Relaxed surfaces of HfGeO4 (I41md)

Miller indices refer to the conventional cell with roughly a = 6.5 Å, c = 6.1 Å. A slab's termination, or an adsorbate's site, needn't be the most stable one. Unless it was free, the lattice is the bulk crystal's, which may come from another functional.

A (100) slab (8 Ge, 8 Hf and 32 O atoms), relaxed in r2SCAN:
48
Lattice="6.1452 0 0 0 6.55 0 0 0 27.3717" pbc="T T F"
O 4.751 0 7.236
O 1.876 0 7.543
Ge 3.42 0 8.336
Hf 0.154 0 8.513
O 6.074 2.088 8.638
O 6.074 4.463 8.638
O 3.284 2.047 8.665
O 3.284 4.503 8.665
Hf 1.601 3.275 8.977
Ge 4.672 3.275 9.032
O 4.475 0 9.832
O 1.274 0 10.199
O 1.374 3.275 10.88
O 4.674 3.275 10.87
Hf 4.521 0 11.825
Ge 1.467 0 11.965
O 2.882 1.27 11.978
O 2.882 5.28 11.978
O 6.125 1.312 12.181
Ge 6.096 3.275 12.18
O 6.125 5.238 12.181
Hf 2.977 3.275 12.354
O 1.297 3.275 13.415
O 4.682 3.275 13.428
O 1.61 0 13.943
O 4.369 0 13.957
Hf 6.05 0 15.017
Ge 3.023 0 15.192
O 3.052 1.963 15.19
O 3.052 4.587 15.19
O 5.955 2.005 15.394
Ge 4.54 3.275 15.406
O 5.955 4.545 15.394
Hf 1.448 3.275 15.547
O 1.602 0 16.502
O 4.446 0 16.492
O 4.347 3.275 17.173
O 1.402 3.275 17.54
Ge 1.6 0 18.34
Hf 4.673 0 18.394
O 0.212 1.228 18.707
O 3.002 1.188 18.734
O 0.212 5.322 18.707
O 3.002 5.363 18.734
Hf 3.226 3.275 18.859
Ge 0.347 3.275 19.036
O 4.948 3.275 19.828
O 1.678 3.275 20.135

A (110) slab (6 Ge, 6 Hf and 24 O atoms), relaxed in r2SCAN:
36
Lattice="5.5581 0 0 -2.1609 5.1208 0 0 0 28.3797" pbc="T T F"
O 4.289 0.668 7.373
O 0.041 3.185 7.54
Ge 4.597 2.052 8.383
Hf 0.604 4.907 8.38
O 2.893 1.952 9.038
O -1.057 4.731 9.426
O 1.836 4.448 9.832
O -0.07 1.81 9.951
Hf 1.805 2.545 10.699
Ge 0.02 0.029 10.774
O 3.406 3.468 11.567
O 1.547 0.799 11.761
O 4.35 0.697 12.11
O 0.65 3.518 12.121
Hf -0.964 2.572 12.993
Ge 2.822 0.006 13.06
O -0.813 4.417 13.945
O 2.921 1.712 13.955
O 0.268 1.857 14.435
O 1.84 4.273 14.425
Ge 1.741 2.566 15.32
Hf 0.117 0.012 15.386
O 1.731 0.958 16.258
O 3.27 3.258 16.27
O 0.467 3.359 16.618
O 4.487 0.908 16.813
Ge -1.061 2.589 17.606
Hf 0.725 5.106 17.681
O -1.15 4.371 18.429
O 2.916 1.887 18.548
O 0.023 2.171 18.954
O 1.813 4.513 19.342
Hf 1.685 2.347 19.999
Ge 3.516 4.612 19.997
O 1.121 0.625 20.84
O 3.209 3.228 21.006
